Relaxed structures from a DFT study of these cases:
- pseudomorphic Pd on Cu(110)
- Pd (Fm-3m)

They can include metastable forms and reference structures, such as a clean host or a free molecule. Learned potentials proposed many of the starting structures, and made any amorphous part.

Whole layers (Cu11Pd), relaxed in r2SCAN+rVV10 with the first 3 atoms held:
12
Lattice="2.5177 0 0 0 3.5606 0 0 0 34.6" pbc="T T F"
Cu 0 0 2
Cu 1.259 1.78 3.259
Cu 0 0 4.518
Cu 1.259 1.78 5.776
Cu 0 0 7.034
Cu 1.259 1.78 8.293
Cu 0 0 9.549
Cu 1.259 1.78 10.813
Cu 0 0 12.06
Cu 1.259 1.78 13.328
Cu 0 0 14.575
Pd 1.259 1.78 15.929

Whole layers (Cu11Pd), relaxed in PBEsol with the first 3 atoms held:
12
Lattice="2.52 0 0 0 3.5638 0 0 0 34.6311" pbc="T T F"
Cu 0 0 2.002
Cu 1.26 1.782 3.262
Cu 0 0 4.522
Cu 1.26 1.782 5.78
Cu 0 0 7.04
Cu 1.26 1.782 8.301
Cu 0 0 9.559
Cu 1.26 1.782 10.825
Cu 0 0 12.074
Cu 1.26 1.782 13.341
Cu 0 0 14.592
Pd 1.26 1.782 15.927

Whole layers (Cu11Pd), relaxed in rev-vdW-DF2 with the first 3 atoms held:
12
Lattice="2.5511 0 0 0 3.6078 0 0 0 35.0588" pbc="T T F"
Cu 0 0 2.026
Cu 1.276 1.804 3.302
Cu 0 0 4.578
Cu 1.276 1.804 5.853
Cu 0 0 7.129
Cu 1.276 1.804 8.406
Cu 0 0 9.68
Cu 1.276 1.804 10.962
Cu 0 0 12.227
Cu 1.276 1.804 13.511
Cu 0 0 14.778
Pd 1.276 1.804 16.127

Whole layers (Cu11Pd), relaxed in RPBE with the first 3 atoms held:
12
Lattice="2.5973 0 0 0 3.6731 0 0 0 35.6934" pbc="T T F"
Cu 0 0 2.063
Cu 1.299 1.837 3.362
Cu 0 0 4.661
Cu 1.299 1.837 5.958
Cu 0 0 7.255
Cu 1.299 1.837 8.555
Cu 0 0 9.85
Cu 1.299 1.837 11.156
Cu 0 0 12.441
Cu 1.299 1.837 13.75
Cu 0 0 15.038
Pd 1.299 1.837 16.398

Whole layers (Cu11Pd2), relaxed in PBEsol with the first 3 atoms held:
13
Lattice="2.52 0 0 0 3.5638 0 0 0 34.6311" pbc="T T F"
Cu 0 0 2.002
Cu 1.26 1.782 3.262
Cu 0 0 4.522
Cu 1.261 1.782 5.778
Cu 0.003 0 7.04
Cu 1.264 1.782 8.295
Cu 0.006 0 9.559
Cu 1.267 1.782 10.813
Cu 0.009 0 12.078
Cu 1.27 1.782 13.324
Cu 0.011 0 14.594
Pd 1.272 1.782 15.957
Pd 0.013 0 17.506

Whole layers (Cu11Pd2), relaxed in rev-vdW-DF2 with the first 3 atoms held:
13
Lattice="2.5511 0 0 0 3.6078 0 0 0 35.0588" pbc="T T F"
Cu 0 0 2.026
Cu 1.276 1.804 3.302
Cu 0 0 4.578
Cu 1.276 1.804 5.851
Cu 0 0 7.128
Cu 1.276 1.804 8.399
Cu 0 0 9.68
Cu 1.276 1.804 10.949
Cu 0 0 12.23
Cu 1.276 1.804 13.492
Cu 0.001 0 14.778
Pd 1.277 1.804 16.15
Pd 0.002 0 17.72

Whole layers (Cu11Pd2), relaxed in RPBE with the first 3 atoms held:
13
Lattice="2.5973 0 0 0 3.6731 0 0 0 35.6934" pbc="T T F"
Cu 0 0 2.063
Cu 1.299 1.837 3.362
Cu 0 0 4.661
Cu 1.298 1.837 5.957
Cu 2.597 0 7.257
Cu 1.298 1.837 8.551
Cu 2.596 0 9.855
Cu 1.297 1.837 11.147
Cu 2.595 0 12.452
Cu 1.297 1.837 13.735
Cu 2.596 0 15.047
Pd 1.298 1.837 16.431
Pd 0 0 18.013

Whole layers (Cu11Pd2), relaxed in r2SCAN+rVV10 with the first 3 atoms held:
13
Lattice="2.5177 0 0 0 3.5606 0 0 0 34.6" pbc="T T F"
Cu 0 0 2
Cu 1.259 1.78 3.259
Cu 0 0 4.518
Cu 1.259 1.78 5.775
Cu 0 0 7.036
Cu 1.259 1.78 8.292
Cu 0 0 9.555
Cu 1.259 1.78 10.809
Cu 0 0 12.073
Cu 1.259 1.78 13.319
Cu 0 0 14.586
Pd 1.257 1.78 15.956
Pd 2.515 0 17.543

Whole layers (Cu11Pd2), relaxed in r2SCAN+rVV10 with the first 3 atoms held:
13
Lattice="2.5177 0 0 0 3.5606 0 0 0 34.6" pbc="T T F"
Cu 0 0 2
Cu 1.259 1.78 3.259
Cu 0 0 4.518
Cu 1.259 1.78 5.775
Cu 0 0 7.035
Cu 1.259 1.78 8.291
Cu 0 0 9.553
Cu 1.259 1.78 10.807
Cu 0 0 12.07
Cu 1.259 1.78 13.315
Cu 0 0 14.589
Pd 1.259 1.78 15.951
Pd 1.259 0 17.817

Whole layers (Cu11Pd2), relaxed in r2SCAN+rVV10 with the first 3 atoms held:
13
Lattice="2.5177 0 0 0 3.5606 0 0 0 34.6" pbc="T T F"
Cu 0 0 2
Cu 1.259 1.78 3.259
Cu 0 0 4.518
Cu 1.259 1.78 5.775
Cu 0 0 7.035
Cu 1.259 1.78 8.29
Cu 0 0 9.552
Cu 1.259 1.78 10.811
Cu 0 0 12.053
Cu 1.259 1.78 13.361
Cu 0 0 14.488
Pd 0 1.78 16.152
Pd 1.259 0 17.725

Whole layers (Cu11Pd2, net moment 0.3 μB), relaxed in r2SCAN+rVV10 with the first 3 atoms held:
13
Lattice="2.5177 0 0 0 3.5606 0 0 0 34.6" pbc="T T F"
Cu 0 0 2
Cu 1.259 1.78 3.259
Cu 0 0 4.518
Cu 1.259 1.78 5.775
Cu 0 0 7.035
Cu 1.259 1.78 8.29
Cu 0 0 9.55
Cu 1.259 1.78 10.81
Cu 0 0 12.05
Cu 1.259 1.78 13.361
Cu 0 0 14.487
Pd 0 1.78 16.152
Pd 0 0 18.025

Whole layers (Cu11Pd3), relaxed in PBEsol with the first 3 atoms held:
14
Lattice="2.52 0 0 0 3.5638 0 0 0 34.6311" pbc="T T F"
Cu 0 0 2.002
Cu 1.26 1.782 3.262
Cu 0 0 4.522
Cu 1.26 1.782 5.779
Cu 0 0 7.039
Cu 1.26 1.782 8.298
Cu 2.52 0 9.558
Cu 1.259 1.782 10.818
Cu 2.519 0 12.074
Cu 1.259 1.782 13.334
Cu 2.519 0 14.584
Pd 1.259 1.782 15.958
Pd 2.519 0 17.543
Pd 1.259 1.782 19.074

Whole layers (Cu11Pd3), relaxed in rev-vdW-DF2 with the first 3 atoms held:
14
Lattice="2.5511 0 0 0 3.6078 0 0 0 35.0588" pbc="T T F"
Cu 0 0 2.026
Cu 1.276 1.804 3.302
Cu 0 0 4.578
Cu 1.276 1.804 5.852
Cu 0 0 7.127
Cu 1.276 1.804 8.401
Cu 0 0 9.677
Cu 1.275 1.804 10.954
Cu 0 0 12.225
Cu 1.275 1.804 13.5
Cu 2.551 0 14.766
Pd 1.275 1.804 16.149
Pd 2.55 0 17.748
Pd 1.275 1.804 19.295

Whole layers (Cu11Pd3), relaxed in RPBE with the first 3 atoms held:
14
Lattice="2.5973 0 0 0 3.6731 0 0 0 35.6934" pbc="T T F"
Cu 0 0 2.063
Cu 1.299 1.837 3.362
Cu 0 0 4.661
Cu 1.298 1.837 5.957
Cu 0 0 7.254
Cu 1.298 1.837 8.552
Cu 2.597 0 9.849
Cu 1.298 1.837 11.148
Cu 2.596 0 12.442
Cu 1.298 1.837 13.74
Cu 2.596 0 15.03
Pd 1.297 1.837 16.426
Pd 2.596 0 18.04
Pd 1.297 1.837 19.599

Whole layers (Cu11Pd3), relaxed in r2SCAN+rVV10 with the first 3 atoms held:
14
Lattice="2.5177 0 0 0 3.5606 0 0 0 34.6" pbc="T T F"
Cu 0 0 2
Cu 1.259 1.78 3.259
Cu 0 0 4.518
Cu 1.259 1.78 5.777
Cu 0 0 7.037
Cu 1.259 1.78 8.294
Cu 0 0 9.555
Cu 1.259 1.78 10.813
Cu 0 0 12.071
Cu 1.259 1.78 13.327
Cu 0 0 14.583
Pd 1.259 1.78 15.962
Pd 1.259 0 17.864
Pd 1.259 1.78 19.697

Whole layers (Cu11Pd3), relaxed in r2SCAN+rVV10 with the first 3 atoms held:
14
Lattice="2.5177 0 0 0 3.5606 0 0 0 34.6" pbc="T T F"
Cu 0 0 2
Cu 1.259 1.78 3.259
Cu 0 0 4.518
Cu 1.259 1.78 5.776
Cu 0 0 7.037
Cu 1.259 1.78 8.294
Cu 0 0 9.555
Cu 1.259 1.78 10.818
Cu 0 0 12.057
Cu 1.259 1.78 13.375
Cu 0 0 14.496
Pd 0 1.78 16.164
Pd 1.259 0 17.738
Pd 1.259 1.78 19.561

Whole layers (Cu11Pd3), relaxed in r2SCAN+rVV10 with the first 3 atoms held:
14
Lattice="2.5177 0 0 0 3.5606 0 0 0 34.6" pbc="T T F"
Cu 0 0 2
Cu 1.259 1.78 3.259
Cu 0 0 4.518
Cu 1.259 1.78 5.776
Cu 0 0 7.039
Cu 1.259 1.78 8.295
Cu 0 0 9.557
Cu 1.259 1.78 10.821
Cu 0 0 12.06
Cu 1.259 1.78 13.38
Cu 0 0 14.495
Pd 0 1.78 16.165
Pd 0 0 18.086
Pd 1.259 1.78 19.612

Whole layers (Cu11Pd3), relaxed in r2SCAN+rVV10 with the first 3 atoms held:
14
Lattice="2.5177 0 0 0 3.5606 0 0 0 34.6" pbc="T T F"
Cu 0 0 2
Cu 1.259 1.78 3.259
Cu 0 0 4.518
Cu 1.258 1.78 5.776
Cu 2.517 0 7.035
Cu 1.257 1.78 8.294
Cu 2.515 0 9.553
Cu 1.256 1.78 10.813
Cu 2.514 0 12.068
Cu 1.255 1.78 13.328
Cu 2.514 0 14.575
Pd 1.254 1.78 15.955
Pd 2.513 0 17.571
Pd 1.252 1.78 19.137

Whole layers (Cu11Pd), relaxed in r2SCAN+rVV10 with the first 3 atoms held:
12
Lattice="2.5177 0 0 0 3.5606 0 0 0 34.6" pbc="T T F"
Cu 0 0 2
Cu 1.259 1.78 3.259
Cu 0 0 4.518
Cu 1.259 1.78 5.776
Cu 0 0 7.043
Cu 1.259 1.78 8.298
Cu 0 0 9.566
Cu 1.259 1.78 10.821
Cu 0 0 12.083
Cu 1.259 1.78 13.336
Pd 0 0 14.764
Cu 1.259 1.78 16.055

Whole layers (Cu11Pd), relaxed in PBEsol with the first 3 atoms held:
12
Lattice="2.52 0 0 0 3.5638 0 0 0 34.6311" pbc="T T F"
Cu 0 0 2.002
Cu 1.26 1.782 3.262
Cu 0 0 4.522
Cu 1.26 1.782 5.78
Cu 0 0 7.047
Cu 1.26 1.782 8.303
Cu 0 0 9.571
Cu 1.26 1.782 10.826
Cu 0 0 12.089
Cu 1.26 1.782 13.343
Pd 0 0 14.761
Cu 1.26 1.782 16.038

Whole layers (Cu11Pd), relaxed in rev-vdW-DF2 with the first 3 atoms held:
12
Lattice="2.5511 0 0 0 3.6078 0 0 0 35.0588" pbc="T T F"
Cu 0 0 2.026
Cu 1.276 1.804 3.302
Cu 0 0 4.578
Cu 1.276 1.804 5.852
Cu 0 0 7.135
Cu 1.276 1.804 8.407
Cu 0 0 9.691
Cu 1.276 1.804 10.962
Cu 0 0 12.241
Cu 1.276 1.804 13.511
Pd 0 0 14.942
Cu 1.276 1.804 16.244

Whole layers (Cu11Pd), relaxed in RPBE with the first 3 atoms held:
12
Lattice="2.5973 0 0 0 3.6731 0 0 0 35.6934" pbc="T T F"
Cu 0 0 2.063
Cu 1.299 1.837 3.362
Cu 0 0 4.661
Cu 1.299 1.837 5.958
Cu 0 0 7.263
Cu 1.299 1.837 8.558
Cu 0 0 9.864
Cu 1.299 1.837 11.16
Cu 0 0 12.46
Cu 1.299 1.837 13.755
Pd 0 0 15.203
Cu 1.299 1.837 16.508
